Relaxed structures: amorphous Ge34Ga15Si11S40

A learned potential made each cell by melting and quenching, and set its density. DFT then relaxed only the atoms.

A cell of the glass (Ga12Ge27S32Si9), relaxed in r2SCAN-D3:
80
Lattice="12.4083 0 0 0 12.4083 0 0 0 12.4083" pbc="T T T"
Ge 9.526 9.069 0.124
Ge 0.343 7.944 0.717
S 4.834 3.161 1.152
S 7.342 5.483 1.258
S 5.77 11.813 1.275
S 11.713 1.232 1.459
Si 1.249 2.011 1.561
S 8.163 2.083 1.613
Ge 9.827 5.334 1.643
S 10.591 7.612 1.734
Ga 5.889 7.257 1.838
Si 6.674 3.548 2.076
Ge 1.019 10.049 2.109
Ge 9.38 10.752 2.166
S 2.806 0.773 2.264
Si 7.559 0.048 2.35
S 1.259 3.919 2.592
S 3.918 6.287 2.679
Ge 3.557 3.999 2.819
Ge 11.557 11.765 2.781
S 6.319 8.95 3.23
Si 2.472 10.158 4.029
Ge 9.492 5.416 4.134
S 6.484 3.545 4.264
Ga 9.41 9.489 4.324
Ge 2.57 0.1 4.419
S 10.319 3.362 4.528
Ge 4.491 8.986 4.645
Ge 6.996 0.016 4.729
S 0.261 7.239 4.798
Ga 4.607 6.598 5.013
Ge 4.188 3.298 5.097
Ge 7.13 5.642 5.082
Ge 11.242 0.215 5.17
Ga 0.099 3.575 5.174
Ge 10.39 7.395 5.194
Ge 4.661 0.861 5.388
Ga 1.12 9.183 5.696
Ge 0.921 1.3 5.817
Ge 7.719 10.356 5.886
S 11.453 10.382 5.967
Ge 8.925 0.964 6.061
Ga 0.952 5.495 6.32
Ge 3.463 5.179 6.617
Ga 5.84 9.153 6.649
S 7.177 4.755 7.275
S 2.553 8.79 7.439
S 4.324 0.564 7.572
Ge 10.174 7.578 7.599
Ga 8.431 2.73 7.7
Ge 8.652 11.573 7.753
Ga 2.103 1.05 7.992
S 10.565 3.218 8.14
Ge 10.456 9.969 8.055
Ge 12.059 6.147 8.337
Ga 8.144 6.539 8.473
S 6.383 8.175 8.67
Ge 4.452 4.122 8.84
S 1.722 3.224 8.902
Si 1.703 8.505 9.361
Ge 12.388 10.084 9.543
S 7.273 2.015 9.569
Si 10.646 4.722 9.607
Si 7.417 12.326 9.65
Ge 1.247 12.116 9.939
S 1.097 6.629 10.011
S 5.495 11.42 10.166
S 11.822 0.964 10.34
S 8.818 5.511 10.388
Ga 4.903 7.697 10.392
Si 0.566 2.706 10.633
S 4.692 5.519 10.658
S 3.152 9.127 10.804
S 11.667 4.173 11.425
S 8.44 11.569 11.445
S 11.775 9.839 11.781
Si 6.484 10.817 11.948
S 2.131 2.41 12.054
S 6.29 8.576 12.161
Ga 1.501 11.23 12.318

A cell of the glass (Ga12Ge27S32Si9), relaxed in r2SCAN-D3:
80
Lattice="12.4083 0 0 0 12.4083 0 0 0 12.4083" pbc="T T T"
S 10.797 1.445 0.096
Ge 2.868 0.445 0.15
Si 4.161 8.331 0.24
S 9.332 10.608 0.542
Ge 8.588 1.623 0.619
S 5.691 9.771 0.588
Ga 1.066 4.543 0.864
Si 10.998 11.931 0.925
S 11.3 7.795 1.081
Ge 7.914 6.881 1.27
Ge 8.6 3.727 1.791
Ge 1.631 9.217 1.786
Si 4.357 1.239 1.929
Ga 4.921 3.59 2.038
S 3.612 7.669 2.246
Si 6.739 5.09 2.5
Ga 1.99 5.936 2.635
S 0.113 3.162 2.686
S 6.125 0.294 2.777
Ge 9.521 8.13 2.786
S 11.39 11.865 2.999
Si 10.536 3.843 3.167
Ge 2.987 10.975 3.344
S 2.824 0.894 3.516
Ga 0.409 1.089 3.615
S 3.366 4.349 3.76
Ge 10.475 6.084 4.084
Ge 5.313 11.186 4.273
S 6.701 9.465 4.476
S 9.781 2.499 4.623
S 6.779 5.537 4.605
Ge 0.503 6.428 4.602
S 1.356 10.427 5.019
Ga 4.596 5.575 5.22
S 3.947 7.718 5.607
S 0.554 1.348 5.88
Ge 9.327 4.38 5.851
Ga 1.66 8.144 5.973
S 9.29 11.488 5.969
Ge 0.875 4.536 6.178
Ga 5.872 8.843 6.506
Si 5.595 12.077 6.474
Si 0.556 11.764 6.557
S 4.25 1.33 6.905
Ge 7.817 0.357 7.116
S 11.217 4.686 7.208
Ge 7.918 2.876 7.425
Si 10.836 11.146 7.396
S 4.474 4.96 7.516
S 11.216 9.04 7.779
S 4.992 10.517 7.759
S 7.243 7.737 7.918
Ga 5.525 3.006 8.029
Ge 2.249 4.991 8.25
Ga 1.201 8.892 8.229
S 1.582 11.371 8.416
Ga 3.042 0.78 8.848
Ge 8.119 11.659 9.347
S 10.386 12.018 9.288
Ga 11.199 3.951 9.416
S 0.002 2.105 9.496
Ge 2.063 2.888 9.554
Ge 8.935 3.129 9.625
Ge 7.988 9.022 9.61
Ge 1.696 6.991 9.767
Ga 10.345 8.316 9.85
Ge 11.747 6.283 10.008
Ge 5.479 2.288 10.471
S 7.817 4.9 10.502
S 4.38 0.245 10.685
Ge 7.721 1.294 10.796
S 4.991 7.05 11.211
Ge 6.855 8.221 11.791
S 4.567 3.821 11.933
Ge 2.419 2.902 11.976
S 2.376 9.166 11.966
Si 10.892 9.413 11.985
S 0.032 10.918 12.149
Ge 9.087 5.221 12.296
Ge 11.492 5.708 12.324

A cell of the glass (Ga12Ge27S32Si9), relaxed in r2SCAN-D3:
80
Lattice="12.4083 0 0 0 12.4083 0 0 0 12.4083" pbc="T T T"
Ga 5.491 3.338 0.025
Ga 6.807 7.215 0.071
Ga 3.86 9.822 0.355
Si 8.58 10.438 0.616
Ge 1.627 10.752 0.591
Ge 8.071 0.52 0.948
S 6.771 5.152 1.07
S 10.589 9.69 1.2
Ge 2.864 0.366 1.464
Ge 5.709 1.358 1.548
S 7.595 8.731 1.63
Si 11.81 0.833 1.728
S 2.355 6.969 1.929
Ge 1.519 4.442 2.039
Ge 9.858 7.64 2.159
S 9.894 3.904 2.264
Ga 12.231 10.934 2.329
S 1.225 1.718 2.532
S 4.705 9.732 2.539
Ge 9.691 1.592 2.562
Ge 5.624 5.347 3.198
Ge 3.736 3.626 3.301
Ga 4.242 7.545 3.363
Ge 3.486 11.57 3.532
Ge 4.714 1.288 3.816
S 0.195 5.571 3.943
Si 10.769 4.433 4.119
S 6.835 8.052 4.658
Ge 12.256 10.42 4.741
Ge 10.649 8.138 4.772
S 8.363 11.117 4.95
Ge 9.582 1.496 4.992
Ge 7.363 4.783 5.167
S 9.506 5.78 5.219
S 11.36 2.843 5.337
Ge 2.213 10.687 5.41
S 3.367 4.506 5.481
Si 8.542 9.124 5.487
Ge 3.217 8.385 5.572
Ga 10.466 11.816 5.694
S 5.69 1.482 5.973
Ge 1.02 5.025 6.152
Ge 7.778 2.587 6.329
S 1.521 7.315 6.729
Si 6.433 7.654 6.705
Ga 3.948 2.731 6.816
Ge 12.014 8.724 6.806
S 1.904 1.6 7.106
S 6.493 5.576 7.103
S 4.609 8.472 7.362
S 8.088 8.7 7.543
Si 2.224 11.852 7.497
S 10.666 12.143 8.034
S 4.2 11.547 8.318
Ga 0.173 10.942 8.611
S 10.589 6.081 8.698
Ga 7.613 1.916 8.764
Ge 10.558 3.688 8.761
S 4.057 3.542 8.97
Ge 8.615 12.045 9.256
Ga 1.925 2.602 9.378
Ge 5.568 2.205 10.138
Si 4.368 0.094 10.224
S 10.819 9.118 10.227
S 8.802 3.241 10.265
Si 10.046 7.147 10.395
Ge 12.27 3.302 10.528
S 7.858 7.605 10.475
Ga 8.7 9.989 10.628
S 2.433 0.788 10.795
S 1.459 6.796 11.017
Ge 0.579 11.677 10.967
Ga 9.269 1.048 11.2
S 5.361 11.226 11.614
S 4.615 7.774 11.741
Ge 11.626 1.192 11.765
Ge 0.186 5.187 12.139
S 10.431 6.122 12.218
S 3.362 4.32 12.286
Si 3.024 6.436 12.374

A cell of the glass (Ga12Ge28S32Si9), relaxed in r2SCAN-D3:
81
Lattice="12.459 0 0 0 12.459 0 0 0 12.459" pbc="T T T"
S 1.105 2.475 0.121
Ge 7.182 2.959 0.13
Ge 8.191 6.98 0.237
Ge 9.077 4.517 0.711
S 4.01 0.743 1.11
S 11.977 5.28 1.396
Si 3.37 4.391 1.467
S 9.315 10.681 1.527
S 0.637 11.393 1.465
Ga 5.165 2.798 1.564
Ge 4.417 6.516 1.555
Ge 7.784 0.063 1.985
S 6.644 6.312 2.11
S 10.985 1.792 2.237
Ga 5.463 11.601 2.34
Ga 11.033 12.02 2.352
Ge 1.241 4.505 2.633
S 3.561 9.965 2.581
S 10.361 7.76 3.11
Si 1.837 11.049 3.257
Ga 3.321 7.706 3.402
Si 9.456 9.669 3.449
Ge 0.153 2.457 3.625
S 8.6 3.887 3.775
S 2.331 0.545 4.013
S 5.265 2.551 3.992
Ge 1.365 6.389 4.231
Ga 6.926 7.386 4.161
S 7.538 9.564 4.287
S 10.729 11.109 4.491
Ge 4.651 0.295 4.553
Si 11.973 7.842 4.565
Si 7.207 2.805 4.921
Ga 0.407 10.008 4.87
S 4.831 7.244 5.112
Ge 8.247 5.574 5.239
S 8.021 0.969 5.494
Ga 0.289 2.086 6.085
S 2.432 3.188 6.241
S 6.686 4.297 6.45
Ga 1.69 5.392 6.419
S 10.902 7.768 6.509
S 11.982 4.349 6.815
Ge 10.139 5.641 6.833
Ge 4.276 0.203 7.064
Ge 0.815 10.421 7.224
Ga 4.114 8.017 7.257
Ge 3.31 10.379 7.496
S 7.042 10.414 7.59
Ge 12.398 0.223 7.7
Ge 8.356 1.398 7.754
S 2.625 6.536 8.08
Ga 2.891 1.983 8.176
Ge 6.399 0.051 8.268
Ga 7.879 3.702 8.521
Ge 12.19 8.533 8.529
S 5.982 7.392 8.726
Ge 10.173 0.186 8.781
S 9.189 5.562 8.791
Ge 10.282 10.159 9.137
Si 6.84 9.239 9.308
Ge 0.884 1.471 9.569
Si 3.355 10.318 9.886
Ge 4.136 2.951 10.125
S 8.593 9.071 10.428
Ge 6.365 3.854 10.455
S 0.958 5.198 10.703
S 2.48 12.216 10.69
Ge 6.231 12.317 10.695
S 2.022 8.967 10.867
S 5.402 10.109 10.851
Ge 6.363 6.251 11.078
Ge 10.586 0.972 11.232
S 10.338 3.661 11.282
S 11.156 10.736 11.264
Si 4.273 0.934 11.427
Ge 2.626 4.048 11.697
Ga 0.834 10.652 11.703
S 4.351 6.983 11.82
Ge 8.089 0.715 12.041
Si 12.251 4.088 12.09

A cell of the glass (Ga12Ge27S32Si8), relaxed in r2SCAN-D3:
79
Lattice="12.3591 0 0 0 12.3591 0 0 0 12.3591" pbc="T T T"
S 8.927 10.572 0.197
S 2.024 0.774 0.387
S 4.359 9.968 0.514
S 9.045 1.553 0.998
Ge 2.581 3.091 0.963
Ga 11.262 0.747 1.482
S 7.398 7.814 1.627
Ge 6.044 2.816 1.718
S 9.859 4.938 1.735
Ga 9.612 7.366 1.66
Si 8.545 11.943 1.738
Ge 5.024 0.618 1.875
Ga 12.147 4.584 1.954
Ge 3.829 6.368 2.189
Ge 0.681 8.366 2.331
Ga 2.623 0.151 2.626
Ge 12.265 2.356 2.947
Ge 8.559 3.258 2.87
Ge 1.459 6.157 2.905
S 10.26 11.535 3.033
Ge 6.661 11.797 3.194
Ge 4.973 4.463 3.27
Ge 2.244 10.12 3.273
S 10.988 8.236 3.379
Ge 6.935 7.378 3.729
Ge 4.189 8.418 3.713
Ga 1.882 1.819 4.321
S 10.384 2.451 4.33
Ge 7.052 5.056 4.418
S 7.534 0.996 4.645
Ga 6.135 9.861 4.62
Si 9.6 0.413 4.711
Ge 3.376 3.674 5.019
S 8.134 8.726 5.04
Ge 1.972 5.707 5.255
Ge 1.395 10.008 5.607
Ge 11.069 9.354 5.692
Ge 2.892 7.97 5.82
S 0.616 1.211 6.159
S 0.118 4.856 6.181
S 10.082 11.59 6.327
S 6.017 5.582 6.443
S 5.567 10.302 6.814
S 3.944 0.632 6.856
Si 1.93 12.123 6.856
S 9.132 4.066 7.071
Si 3.941 2.779 7.232
Ge 4.528 8.281 7.654
Ge 7.077 8.659 7.748
Si 7.201 4.521 7.791
S 6.083 2.659 8.052
Ga 0.059 5.843 8.167
S 10.591 7.29 8.154
Si 9.661 5.451 8.638
S 2.17 5.999 9.032
S 1.499 11.976 8.985
Ge 2.74 3.679 9.259
Ge 1.155 9.627 9.302
S 3.575 9.36 9.445
Ge 11.717 0.589 9.512
S 7.728 5.619 9.55
S 11.253 4.636 9.811
S 8.073 0.246 9.924
Ga 0.495 2.77 10.061
Ga 6.275 1.551 10.191
S 6.958 9.152 10.343
S 4.401 0.397 10.479
Ga 4.884 8.519 11.218
Si 7.314 11.098 11.226
Ge 4.073 4.009 11.44
Ga 1.711 6.462 11.377
S 0.863 10.138 11.579
S 6.299 3.357 11.745
Ge 0.012 12.281 11.843
S 10.326 7.591 11.936
S 0.839 4.197 12.129
Ge 4.058 6.382 12.081
Si 5.255 11.759 12.184
Ga 0.099 8.043 12.318

A cell of the glass (Ga12Ge27S32Si9), relaxed in r2SCAN-D3:
80
Lattice="12.4083 0 0 0 12.4083 0 0 0 12.4083" pbc="T T T"
S 1.264 2.494 0.256
Ga 6.752 7.339 0.301
S 10.772 6.203 0.592
Ge 2.487 0.574 0.736
Ge 4.758 6.016 0.842
Ga 1.424 10.731 1.136
Ge 2.438 6.928 1.23
Si 10.684 0.41 1.291
S 6.798 2.256 1.471
S 8.939 11.683 1.53
S 10.446 2.507 1.725
S 8.063 8.074 2.163
Ga 5.818 4.223 2.259
S 12.231 11.951 2.39
Ge 5.861 0.356 2.519
Ga 0.697 3.057 2.474
Ge 9.599 6.343 2.492
Si 2.475 8.986 2.507
Ge 1.053 5.501 2.656
Ge 3.525 1.124 2.934
S 4.54 9.198 2.959
S 7.842 4.947 3.394
Ge 4.185 3.396 3.922
Ga 11.595 6.313 4.085
Ga 7.105 7.046 4.084
Ge 4.635 7.311 4.334
Ge 7.605 0.431 4.417
Ge 11.911 1.835 4.355
Ge 2.791 5.406 4.411
S 1.483 8.829 4.47
S 10.393 10.238 4.697
S 6.837 10.66 4.778
Ge 3.271 12.392 5.114
Ga 5.42 1.207 5.523
S 11.771 4.198 5.502
Ga 11.007 8.181 5.527
Si 8.567 9.926 5.671
S 1.259 0.863 5.936
S 8.394 7.771 5.929
Ge 2.78 10.016 5.915
Ga 5.597 3.712 6.031
S 4.636 8.588 6.282
Ge 1.89 5.333 6.794
S 9.102 2.54 6.923
Ge 7.733 4.504 7.066
Ge 1.734 2.734 7.206
Si 10.768 3.711 7.359
S 4.137 5.05 7.53
S 8.496 10.943 7.575
Ge 11.752 8.716 7.848
Ga 4.452 7.164 8.207
Ge 1.635 9.655 8.156
S 3.487 2.182 8.535
S 4.934 11.432 8.543
S 12.188 2.443 8.562
S 10.163 5.298 8.663
Si 10.228 10.425 8.707
Ga 11.659 0.09 8.978
S 6.679 6.985 9.021
S 6.858 3.57 9.082
Si 3.45 0.287 9.439
S 1.47 11.672 9.399
Ge 11.446 6.971 9.564
Ge 3.15 8.508 9.746
Si 4.941 10.003 10.191
Si 6.428 5.192 10.341
S 0.908 5.963 10.353
Ge 6.901 8.715 10.6
Ge 9.115 9.843 10.797
S 4.464 4.992 11.178
Si 1.703 7.624 11.448
S 10.794 0.574 11.474
Ge 4.393 0.642 11.62
Ge 6.64 1.952 11.568
Ga 10.558 8.021 11.652
Ge 8.403 12.118 11.728
S 7.861 5.47 11.839
S 0.278 9.258 11.817
Ge 11.349 3.002 11.965
S 4.954 10.876 12.136
